Relaxed structures from a DFT study of these cases:
- an O vacancy with added 2 H near the interface of amorphous Al2O3 on amorphous InGa3Zn2O8
- an O vacancy near the interface of amorphous Al2O3 on amorphous InGa3Zn2O8

They can include metastable forms and reference structures, such as a clean host or a free molecule. Learned potentials proposed many of the starting structures, and made any amorphous part.

A periodic cell (Al52Ga30H2In10O157Zn20, charge +2), relaxed in r2SCAN:
271
Lattice="11 0 0 0 11 0 0 0 25.3497" pbc="T T T"
Ga 8.376 3.903 0.23
O 7.88 9.403 0.226
O 0.295 9.917 0.291
In 2.524 3.902 0.445
Zn 7.568 0.351 0.725
Zn 3.624 0.679 0.681
O 5.611 7.194 0.711
Ga 9.595 9.107 0.926
Ga 5.549 5.23 0.955
Ga 3.455 7.337 0.987
O 5.798 3.199 1.204
O 3.693 5.467 1.169
O 8.965 5.456 1.172
O 1.533 7.732 1.199
In 10.998 6.2 1.262
O 8.982 2.822 1.624
O 2.999 2.285 1.68
Zn 10.919 2.877 1.691
O 3.29 10.114 1.732
O 0.386 1.001 1.763
Zn 1.446 9.686 1.913
O 6.263 0.353 2.187
O 8.98 10.563 2.161
O 0.802 4.455 2.316
O 9.856 7.811 2.319
Ga 6.008 2.096 2.614
Zn 8.303 6.433 2.742
O 6.006 5.493 2.793
O 3.931 7.814 2.766
Ga 10.314 0.382 3.134
O 7.239 8.003 3.08
Zn 8.633 3.735 3.237
Ga 5.615 7.268 3.312
Ga 3.836 9.874 3.45
Ga 2.784 1.992 3.453
In 7.271 10.006 3.468
O 0.362 9.823 3.606
O 4.611 2.542 3.851
O 7.256 2.481 3.925
Zn 4.719 4.586 3.863
O 0.878 6.697 3.856
Ga 10.663 8.078 3.973
Ga 1.228 4.796 4.076
O 2.834 0.335 4.155
Zn 2.732 7.121 4.221
O 10.005 1.805 4.296
O 8.698 5.271 4.303
O 5.397 9.762 4.41
O 1.719 2.93 4.587
O 3.066 5.214 4.673
O 2.899 8.876 4.989
O 8.562 10.67 5.007
O 5.182 7.18 5.144
Zn 1.569 10.322 5.142
Ga 8.284 1.528 5.154
Ga 5.426 2.477 5.546
O 5.845 4.272 5.606
O 9.987 8.002 5.653
Zn 10.683 2.881 5.844
O 0.474 4.678 5.82
Ga 4.553 8.775 5.918
O 6.617 1.204 6.118
In 7.749 5.011 6.168
Zn 4.721 5.846 6.398
O 8.731 2.857 6.463
In 2.382 3.845 6.524
Zn 10.674 6.302 6.564
O 3.982 2.411 6.714
In 9.071 9.579 6.743
O 0.491 10.263 6.705
O 4.423 10.384 6.931
O 7.035 9.181 7.235
Ga 6.188 10.792 7.232
O 0.883 2.454 7.496
O 9.135 5.685 7.495
O 1.264 6.991 7.476
Zn 1.412 0.577 7.748
O 6.257 5.957 7.651
O 4.127 7.947 7.696
O 3.594 5.041 7.758
Ga 0.773 8.683 7.763
O 8.791 0.263 8.293
Ga 4.331 1.887 8.425
In 7.955 2.21 8.35
O 10.039 8.759 8.46
O 6.034 1.101 8.632
Ga 3.726 9.672 8.565
Zn 2.798 6.636 8.7
In 6.111 7.763 8.733
O 3.057 0.674 8.852
Ga 5.369 4.779 8.927
O 1.933 9.447 8.924
O 7.056 3.928 9.084
Zn 8.699 5.052 9.227
Ga 0.319 2.705 9.277
O 9.549 3.101 9.599
O 5.268 9.515 9.59
O 4.439 3.238 9.656
O 0.191 0.865 9.829
O 1.565 3.924 9.914
Ga 9.415 7.873 9.919
O 4.805 6.237 9.982
O 7.679 7.362 10.023
Ga 9.523 10.943 9.967
Zn 5.955 0.101 10.305
Zn 1.864 10.998 10.357
O 9.885 6.167 10.465
O 2.002 6.884 10.602
Ga 3.08 3.348 10.886
O 8.056 0.756 10.993
O 9.811 9.416 11.014
In 0.653 5.409 11.216
O 2.936 9.799 11.341
O 2.5 1.721 11.543
In 9.148 2.626 11.727
Zn 7.909 6.22 11.711
Ga 4.514 6.28 11.801
Ga 2.198 8.248 11.847
O 5.399 0.784 11.99
O 10.921 3.613 12.09
O 8.017 4.349 12.243
O 3.709 4.564 12.152
Zn 3.693 0.143 12.525
O 6.152 6.812 12.457
Ga 7.075 0.612 12.668
O 10.367 1.072 12.811
Ga 1.143 1.502 12.819
O 3.531 7.452 12.911
Ga 9.919 9.088 12.861
O 8.602 7.773 12.984
O 0.661 8.318 13.001
O 0.67 5.647 13.363
Ga 6.874 8.13 13.545
O 2.044 0.055 13.56
O 8.06 1.854 13.617
O 6.876 10.049 13.721
Zn 4.227 4.021 13.915
Al 0.108 4.057 13.851
Al 7.784 4.036 13.96
O 1.356 2.806 14.052
O 6.064 3.46 14.215
Al 0.677 7.096 14.3
O 9.804 10.046 14.433
H 6.027 2.539 14.54
Ga 9.557 0.95 14.618
O 9.487 3.885 14.6
Al 3.777 7.523 14.714
H 5.602 1.08 14.895
O 7.495 5.598 14.895
O 4.265 5.762 14.984
O 5.853 7.723 15.078
O 3.47 9.29 15.095
Al 2.127 10.498 15.197
O 2.114 6.9 15.273
Al 6.6 10.887 15.31
O 10.354 7.294 15.413
O 3.194 3.582 15.597
Al 5.892 5.969 15.724
Al 1.503 2.526 15.826
Al 2.366 5.222 15.764
O 0.745 4.349 15.874
Al 8.736 6.58 15.88
O 8.152 0.4 15.965
O 10.619 1.913 15.954
Al 10.06 9.049 15.961
O 2.39 1.006 16.072
O 8.357 8.385 16.062
O 0.782 9.682 16.054
Al 9.874 3.595 16.405
O 5.827 9.866 16.487
Al 4.184 9.334 16.737
Al 6.755 8.372 16.797
O 8.105 2.926 16.95
O 5.706 4.514 16.872
O 9.096 5.194 16.965
Al 4.155 3.765 17.079
O 4.246 7.619 17.064
O 6.986 6.573 17.156
Al 7.406 4.483 17.427
Al 8.027 1.262 17.514
O 2.853 5.169 17.559
O 3.03 10.216 17.613
O 4.332 2.245 17.835
O 1.659 2.628 17.765
Al 1.281 9.637 17.79
Al 2.801 1.054 17.929
O 10.374 9.152 18.135
O 10.426 3.489 18.226
Al 3.05 6.967 18.166
O 1.588 7.944 18.188
O 6.578 0.678 18.336
Al 1.262 4.303 18.424
O 9.458 0.844 18.488
Al 0.019 1.808 18.527
O 0.303 5.759 18.54
O 7.039 8.666 18.516
O 1.052 0.258 18.558
Al 10.937 7.468 18.948
Al 9.607 5.11 18.96
Al 7.434 6.947 18.977
O 7.673 4.863 19.121
O 9.182 6.926 19.066
Al 5.245 1.626 19.271
Al 9.578 10.274 19.36
Al 6.496 10.15 19.466
O 3.525 0.918 19.668
O 4.854 9.38 19.659
O 3.603 6.769 19.788
O 6.12 2.973 20.149
O 2.021 4.265 20.091
O 6.11 6.504 20.077
O 0.607 1.935 20.228
O 8.099 10.185 20.273
Al 1.124 0.184 20.471
Al 6.298 4.761 20.551
O 2.21 9.747 20.564
O 5.846 0.526 20.658
O 9.946 4.755 20.674
O 0.354 7.506 20.666
Al 5.057 7.871 20.662
Al 3.883 10.462 20.696
O 10.584 10.354 20.77
Al 3.071 5.516 20.88
Al 1.42 3.04 21.277
O 4.509 4.627 21.398
Al 6.717 1.872 21.51
Al 0.18 5.863 21.57
Al 1.852 8.183 21.555
O 6.399 8.65 21.598
O 3.719 8.241 21.878
Al 7.752 9.63 21.927
O 8.394 2.39 21.985
O 7.33 4.931 22.043
O 1.933 6.276 21.974
Al 9.018 4.26 22.158
O 1.15 0.447 22.258
O 2.818 2.478 22.257
O 0.522 4.002 22.413
O 4.035 10.947 22.486
Al 10.759 10.219 22.597
Al 4.255 3.428 22.684
O 9.237 9.088 22.729
O 9.893 6.067 22.773
O 7.235 0.144 22.88
O 5.749 2.501 22.861
O 0.944 8.867 23.042
Al 2.614 0.853 23.057
O 5.115 6.422 23.386
Al 8.577 1.407 23.483
Al 6.688 5.796 23.462
Al 4.313 7.935 23.492
Al 5.498 10.829 23.532
Al 9.349 7.503 23.564
O 10.079 0.512 23.875
O 9.354 3.793 23.956
Al 0.117 3.99 24.096
O 7.681 7.144 24.06
O 5.483 9.165 24.145
O 4.124 3.516 24.439
O 2.976 8.025 24.634
O 2.183 0.566 24.701
Al 5.782 2.62 24.777
O 6.712 4.601 24.833
Al 1.149 8.408 24.791
O 5.197 0.889 24.905
O 7.615 1.95 24.883
O 0.993 5.196 25.012
O 10.367 7.722 24.998
O 0.591 2.616 25.098
Al 6.668 8.222 25.083
Al 0.48 0.77 25.242

A periodic cell (Al52Ga30H2In10O157Zn20, charge +2), relaxed in r2SCAN:
271
Lattice="11 0 0 0 11 0 0 0 25.3497" pbc="T T T"
Ga 8.368 3.912 0.229
O 7.874 9.399 0.215
O 0.289 9.914 0.285
In 2.513 3.905 0.445
Zn 7.566 0.353 0.716
Zn 3.618 0.678 0.678
O 5.59 7.188 0.676
Ga 9.587 9.107 0.927
Ga 5.541 5.236 0.964
Ga 3.443 7.338 1
O 5.789 3.206 1.207
O 3.683 5.466 1.173
O 8.949 5.472 1.153
In 10.984 6.198 1.246
O 1.521 7.731 1.202
O 8.975 2.832 1.621
O 2.992 2.285 1.673
Zn 10.915 2.877 1.694
O 3.285 10.11 1.727
O 0.365 0.999 1.77
Zn 1.437 9.704 1.911
O 8.975 10.57 2.134
O 6.254 0.361 2.17
O 0.791 4.466 2.311
O 9.853 7.808 2.32
Ga 6.014 2.102 2.618
Zn 8.291 6.421 2.745
O 6.001 5.514 2.799
O 3.934 7.819 2.773
O 7.237 8.009 3.067
Ga 10.282 0.389 3.153
Zn 8.656 3.704 3.265
Ga 5.615 7.285 3.346
Ga 2.793 1.997 3.448
Ga 3.839 9.87 3.447
In 7.263 10.019 3.45
O 0.355 9.833 3.604
O 4.617 2.543 3.857
O 7.254 2.471 3.938
Zn 4.734 4.579 3.87
O 0.902 6.712 3.873
Ga 10.677 8.08 3.962
O 2.84 0.338 4.144
Ga 1.239 4.809 4.069
O 9.989 1.848 4.292
O 8.702 5.265 4.3
Zn 2.754 7.134 4.26
O 5.401 9.77 4.402
O 1.731 2.945 4.572
O 3.08 5.221 4.668
O 8.604 10.684 4.932
O 2.922 8.891 5.017
Zn 1.577 10.321 5.129
Ga 8.282 1.533 5.196
O 5.178 7.215 5.171
Ga 5.445 2.463 5.554
O 5.855 4.27 5.611
O 10.02 8.011 5.654
O 0.488 4.692 5.817
Zn 10.667 2.907 5.85
Ga 4.58 8.828 5.953
O 6.621 1.174 6.117
In 7.765 5.001 6.178
Zn 4.748 5.849 6.391
O 8.714 2.889 6.491
In 2.409 3.841 6.505
Zn 10.697 6.309 6.564
O 4.008 2.411 6.735
In 9.074 9.574 6.679
O 0.532 10.277 6.705
O 4.479 10.424 6.98
O 7.048 9.163 7.221
Ga 6.256 10.807 7.322
O 0.914 2.452 7.439
O 9.121 5.779 7.486
O 1.235 7.02 7.539
Zn 1.5 0.597 7.699
O 3.597 5.061 7.733
O 6.262 5.982 7.661
O 4.157 8.009 7.751
Ga 0.79 8.729 7.788
O 8.827 0.268 8.035
Ga 4.389 1.881 8.446
In 7.977 2.196 8.441
O 10.048 8.907 8.543
Ga 3.803 9.742 8.645
O 6.072 1.119 8.69
Zn 2.828 6.675 8.685
In 6.119 7.804 8.748
O 3.079 0.707 8.885
Ga 5.369 4.799 8.907
O 1.988 9.466 8.921
O 7.052 3.957 9.112
Ga 0.314 2.712 9.199
Zn 8.706 5.065 9.191
O 9.589 3.198 9.526
O 0.185 0.866 9.734
O 4.444 3.26 9.661
O 5.383 9.63 9.651
Ga 9.565 10.86 9.72
O 1.545 3.947 9.84
O 4.72 6.251 9.939
Ga 9.395 7.904 9.944
O 7.663 7.379 10.049
Zn 1.813 10.994 10.322
Zn 6.272 0.162 10.493
O 8.184 0.914 10.549
O 9.861 6.192 10.471
O 1.956 6.891 10.623
Ga 3.029 3.348 10.813
O 9.745 9.455 11.034
In 0.62 5.387 11.158
O 2.856 9.795 11.345
O 2.43 1.752 11.525
In 9.077 2.488 11.641
Zn 7.909 6.169 11.695
Ga 4.391 6.267 11.74
Ga 2.085 8.263 11.86
O 10.903 3.525 11.996
O 5.382 0.827 12.075
O 3.575 4.566 12.118
O 8.088 4.289 12.21
Zn 3.631 0.185 12.424
O 6.073 6.708 12.384
H 5.987 3.757 12.694
Ga 1.085 1.567 12.814
O 10.305 1.094 12.898
O 3.469 7.464 12.866
Ga 9.79 9.098 12.871
O 8.506 7.739 12.99
O 0.559 8.338 13.046
O 0.533 5.652 13.355
Ga 6.721 8.107 13.386
O 1.989 0.109 13.526
Ga 6.316 0.966 13.637
O 7.955 1.944 13.712
O 5.928 3.632 13.655
Al 0.014 4.03 13.696
O 6.855 9.975 13.742
Zn 3.994 3.928 13.89
Al 7.821 3.906 13.922
O 1.309 2.887 14.073
Al 0.562 7.089 14.328
O 9.624 10.008 14.504
Ga 9.51 1.013 14.644
O 9.524 3.865 14.61
Al 3.719 7.518 14.633
O 7.502 5.497 14.831
H 5.447 1.104 14.914
O 4.133 5.733 14.965
O 5.733 7.603 14.97
O 3.421 9.286 15.059
Al 2.087 10.526 15.142
O 2.044 6.916 15.258
Al 7.383 9.993 15.425
Al 5.857 5.826 15.489
O 10.23 7.329 15.466
O 3.161 3.553 15.617
Al 2.375 5.247 15.787
Al 1.477 2.54 15.853
Al 8.607 6.582 15.892
O 8.231 0.384 16.015
O 10.627 1.925 15.981
O 0.774 9.693 16.026
O 2.371 1.009 16.052
O 0.802 4.358 16.126
O 8.143 8.471 16.062
Al 10.066 9.057 16.059
Al 9.887 3.605 16.42
O 5.91 9.802 16.412
Al 4.222 9.477 16.625
O 5.722 4.413 16.672
O 8.092 2.914 16.94
O 9.082 5.191 16.941
Al 6.351 8.146 16.947
Al 4.164 3.753 17.065
O 6.972 6.47 17.076
O 4.414 7.77 17.165
Al 7.386 4.485 17.374
Al 7.973 1.26 17.53
O 2.952 5.227 17.549
O 3.062 10.25 17.59
O 1.658 2.592 17.795
Al 1.327 9.651 17.755
Al 2.796 1.072 17.938
O 4.332 2.252 17.855
O 1.621 7.957 18.149
O 10.335 9.14 18.055
O 10.402 3.484 18.24
Al 3.13 7.033 18.17
O 6.546 0.625 18.346
Al 1.232 4.317 18.302
O 9.429 0.849 18.497
Al 0 1.802 18.531
O 0.29 5.772 18.512
O 1.03 0.23 18.551
O 6.942 8.544 18.559
Al 9.604 5.102 18.938
Al 10.945 7.46 18.923
Al 7.437 6.875 19.037
O 9.179 6.924 19.041
O 7.637 4.873 19.083
Al 5.237 1.594 19.286
Al 9.569 10.274 19.341
Al 6.466 10.094 19.483
O 3.513 0.905 19.675
O 4.819 9.363 19.686
O 3.603 6.782 19.801
O 1.982 4.269 20.029
O 6.126 2.945 20.147
O 6.083 6.462 20.109
O 0.585 1.907 20.23
O 8.089 10.133 20.238
Al 1.106 0.164 20.469
Al 6.257 4.722 20.575
O 0.349 7.509 20.637
O 2.192 9.731 20.553
O 5.839 0.5 20.671
O 9.913 4.765 20.656
Al 5.045 7.854 20.689
Al 3.86 10.448 20.713
Al 3.041 5.494 20.841
O 10.568 10.326 20.754
Al 1.399 3.053 21.234
O 4.472 4.591 21.371
Al 6.713 1.844 21.522
Al 0.16 5.862 21.548
Al 1.844 8.172 21.553
O 6.402 8.643 21.583
O 1.917 6.263 21.946
O 3.702 8.253 21.892
Al 7.749 9.628 21.917
O 8.391 2.382 21.981
O 7.317 4.911 22.042
O 2.78 2.478 22.242
Al 9.009 4.251 22.15
O 1.134 0.415 22.255
O 0.492 3.996 22.386
O 4.013 10.954 22.491
Al 10.748 10.203 22.596
Al 4.227 3.41 22.677
O 9.226 9.084 22.725
O 9.882 6.071 22.758
O 7.229 0.149 22.864
O 5.731 2.497 22.853
O 0.928 8.845 23.037
Al 2.586 0.856 23.055
O 5.106 6.418 23.331
Al 8.578 1.414 23.485
Al 6.675 5.79 23.457
Al 4.301 7.926 23.501
Al 5.484 10.832 23.529
Al 9.338 7.498 23.563
O 10.069 0.507 23.874
O 9.344 3.792 23.95
O 7.669 7.139 24.049
Al 0.11 3.983 24.081
O 5.478 9.164 24.132
O 4.105 3.509 24.431
O 2.966 8.017 24.639
O 2.168 0.57 24.702
Al 5.771 2.627 24.776
O 6.695 4.599 24.828
Al 1.141 8.403 24.793
O 5.189 0.892 24.901
O 7.605 1.954 24.877
O 0.985 5.192 24.995
O 10.356 7.72 24.996
O 0.577 2.614 25.094
Al 6.662 8.222 25.075
Al 0.467 0.768 25.249

A periodic cell (Al52Ga30H2In10O157Zn20, charge +2), relaxed in r2SCAN:
271
Lattice="11 0 0 0 11 0 0 0 25.3497" pbc="T T T"
Ga 8.361 3.907 0.237
O 7.865 9.395 0.225
O 0.28 9.915 0.292
In 2.519 3.91 0.447
Zn 7.557 0.347 0.72
Zn 3.605 0.674 0.686
O 5.59 7.201 0.69
Ga 9.583 9.106 0.928
Ga 5.542 5.246 0.973
Ga 3.451 7.352 1.004
O 5.794 3.21 1.217
O 3.684 5.476 1.173
O 8.95 5.469 1.153
In 10.985 6.201 1.246
O 1.523 7.735 1.201
O 8.979 2.828 1.625
O 2.99 2.287 1.676
Zn 10.923 2.876 1.702
O 3.287 10.093 1.724
O 0.36 0.994 1.787
Zn 1.432 9.71 1.914
O 8.974 10.57 2.138
O 6.257 0.371 2.186
O 0.785 4.471 2.323
O 9.857 7.807 2.322
Ga 6.025 2.114 2.631
Zn 8.29 6.416 2.742
O 6.002 5.524 2.812
O 3.936 7.814 2.795
O 7.25 8.003 3.104
Ga 10.27 0.393 3.172
Zn 8.68 3.695 3.275
Ga 5.62 7.292 3.38
Ga 3.848 9.857 3.444
Ga 2.805 2.008 3.455
In 7.269 10.02 3.452
O 0.357 9.838 3.608
O 4.625 2.558 3.868
Zn 4.743 4.593 3.895
O 0.911 6.718 3.889
O 7.261 2.486 3.957
Ga 10.683 8.082 3.961
O 2.868 0.341 4.133
Ga 1.24 4.811 4.078
O 9.985 1.867 4.313
O 8.722 5.265 4.302
Zn 2.76 7.138 4.294
O 5.41 9.745 4.398
O 1.738 2.946 4.583
O 3.081 5.222 4.687
O 8.627 10.699 4.918
O 2.935 8.898 5.042
Zn 1.596 10.341 5.113
Ga 8.28 1.542 5.223
O 5.187 7.206 5.21
Ga 5.455 2.466 5.564
O 5.868 4.276 5.63
O 10.028 8.02 5.656
O 0.488 4.695 5.827
Zn 10.682 2.905 5.871
Ga 4.601 8.838 5.97
O 6.618 1.156 6.109
In 7.788 5.002 6.171
Zn 4.774 5.846 6.449
O 8.704 2.9 6.534
In 2.427 3.871 6.514
Zn 10.709 6.32 6.562
O 4.022 2.435 6.749
In 9.071 9.584 6.663
O 0.55 10.318 6.684
O 4.504 10.429 6.995
O 7.052 9.163 7.207
Ga 6.28 10.819 7.365
O 0.946 2.47 7.452
O 9.135 5.782 7.498
O 1.244 7.044 7.527
Zn 1.546 0.608 7.695
O 6.297 5.933 7.718
Ga 0.824 8.762 7.74
O 3.589 5.088 7.774
O 4.182 8.012 7.79
O 8.814 0.278 8.023
Ga 4.407 1.912 8.462
In 7.999 2.223 8.506
O 10.087 8.952 8.513
O 6.1 1.167 8.703
Zn 2.818 6.69 8.715
Ga 3.829 9.76 8.665
In 6.136 7.812 8.754
O 3.111 0.725 8.892
O 2.005 9.5 8.891
Ga 5.411 4.814 9.004
Ga 0.365 2.708 9.214
Zn 8.765 5.061 9.204
O 7.095 3.98 9.357
O 9.641 3.198 9.554
O 5.438 9.682 9.632
O 0.212 0.861 9.729
O 4.455 3.281 9.684
Ga 9.602 10.842 9.681
O 1.564 3.919 9.939
Ga 9.47 7.927 9.904
O 4.808 6.284 10.011
O 7.715 7.493 10.021
Zn 1.855 10.998 10.329
Zn 6.315 0.171 10.533
O 8.222 0.915 10.535
O 9.87 6.215 10.493
O 1.976 6.89 10.612
Ga 3.073 3.331 10.892
O 9.804 9.456 11.011
In 0.638 5.392 11.21
O 2.942 9.766 11.293
O 2.463 1.701 11.53
H 7.167 4.123 11.621
In 9.231 2.374 11.671
Zn 7.98 6.386 11.664
Ga 4.491 6.267 11.82
Ga 2.178 8.24 11.865
O 5.368 0.953 12.052
O 10.779 3.645 12.103
O 7.961 4.336 12.143
O 3.657 4.568 12.153
Zn 3.72 0.091 12.439
O 6.171 6.692 12.464
O 10.403 0.98 12.843
Ga 9.865 9.104 12.848
Ga 1.181 1.428 12.859
O 3.538 7.459 12.924
O 8.609 7.719 13.028
O 0.634 8.324 13.004
O 0.703 5.634 13.352
Ga 6.255 1.617 13.478
Ga 6.818 8.071 13.527
O 8.097 1.988 13.584
O 2.101 10.997 13.555
O 6.745 9.879 13.65
Al 0.089 4.058 13.837
O 6.017 3.408 13.888
Zn 4.195 4.004 13.917
O 1.332 2.794 14.023
Al 7.763 3.963 13.97
Al 0.661 7.09 14.293
O 9.743 10.008 14.455
Ga 9.53 0.916 14.601
O 9.473 3.979 14.582
Al 3.77 7.508 14.734
H 5.7 0.931 14.856
O 7.441 5.514 14.898
O 4.198 5.718 15.003
O 5.797 7.629 15.094
O 3.47 9.265 15.125
Al 2.125 10.459 15.205
Al 6.736 10.578 15.214
O 2.09 6.899 15.283
O 10.327 7.264 15.405
O 3.159 3.543 15.59
Al 2.356 5.209 15.75
Al 5.844 5.901 15.716
Al 1.473 2.516 15.808
Al 8.715 6.529 15.831
O 8.117 0.391 15.911
O 10.579 1.921 15.902
O 0.729 4.333 15.858
Al 10.027 9.004 15.975
O 0.758 9.65 16.039
O 2.348 0.987 16.057
O 8.296 8.329 16.065
Al 9.85 3.596 16.385
O 5.831 9.814 16.485
O 5.68 4.423 16.815
Al 6.686 8.268 16.824
Al 4.178 9.319 16.768
O 8.076 2.909 16.909
O 9.07 5.183 16.962
Al 4.117 3.717 17.071
O 4.237 7.605 17.101
O 6.925 6.487 17.175
Al 7.376 4.468 17.412
Al 7.973 1.24 17.479
O 2.832 5.142 17.554
O 2.996 10.207 17.6
O 4.298 2.2 17.828
O 1.626 2.607 17.755
Al 1.251 9.614 17.777
Al 2.761 1.035 17.926
O 10.333 9.125 18.107
O 10.394 3.47 18.21
Al 3.019 6.943 18.172
O 1.559 7.926 18.19
O 6.549 0.64 18.335
O 9.424 0.824 18.44
Al 1.242 4.283 18.421
O 1.012 0.235 18.546
Al 10.982 1.792 18.521
O 0.28 5.735 18.536
O 6.998 8.6 18.53
Al 10.906 7.441 18.95
Al 9.583 5.08 18.957
Al 7.407 6.889 18.998
O 7.645 4.822 19.118
O 9.155 6.893 19.076
Al 5.215 1.584 19.27
Al 9.557 10.267 19.338
Al 6.465 10.093 19.48
O 4.801 9.351 19.625
O 3.479 0.895 19.672
O 3.573 6.742 19.792
O 1.997 4.242 20.09
O 6.076 6.46 20.092
O 0.577 1.918 20.217
O 6.09 2.929 20.154
O 8.082 10.185 20.252
Al 1.105 0.167 20.461
Al 6.264 4.716 20.562
Al 5.023 7.845 20.643
O 2.18 9.726 20.559
O 5.8 0.482 20.655
O 9.925 4.731 20.673
O 0.328 7.484 20.665
Al 3.859 10.436 20.697
O 10.56 10.34 20.753
Al 3.047 5.489 20.887
Al 1.393 3.016 21.276
O 4.481 4.592 21.399
Al 6.694 1.82 21.516
O 6.383 8.668 21.521
Al 0.157 5.841 21.573
Al 1.827 8.167 21.553
O 3.7 8.238 21.869
Al 7.736 9.632 21.909
O 8.372 2.377 21.974
O 7.307 4.907 22.044
O 1.911 6.26 21.976
O 1.123 0.437 22.248
Al 8.992 4.236 22.153
O 2.79 2.459 22.262
O 0.502 3.983 22.413
O 4.004 10.933 22.489
Al 10.736 10.212 22.589
Al 4.234 3.396 22.687
O 9.214 9.082 22.719
O 9.872 6.049 22.776
O 7.212 0.152 22.855
O 5.726 2.47 22.863
O 0.923 8.859 23.038
Al 2.583 0.835 23.059
O 5.101 6.424 23.352
Al 8.571 1.425 23.487
Al 6.668 5.787 23.457
Al 4.295 7.931 23.486
Al 5.475 10.836 23.528
Al 9.335 7.495 23.559
O 10.059 0.507 23.874
O 9.334 3.759 23.952
O 7.662 7.141 24.041
Al 0.099 3.971 24.097
O 5.483 9.162 24.111
O 4.111 3.506 24.44
O 2.967 8.029 24.637
O 2.158 0.555 24.706
Al 5.765 2.617 24.788
O 6.695 4.604 24.835
Al 1.141 8.411 24.793
O 5.179 0.882 24.912
O 7.594 1.946 24.885
O 0.977 5.182 25.005
O 10.354 7.722 24.992
O 0.574 2.606 25.108
Al 6.656 8.221 25.068
Al 0.457 0.765 25.256
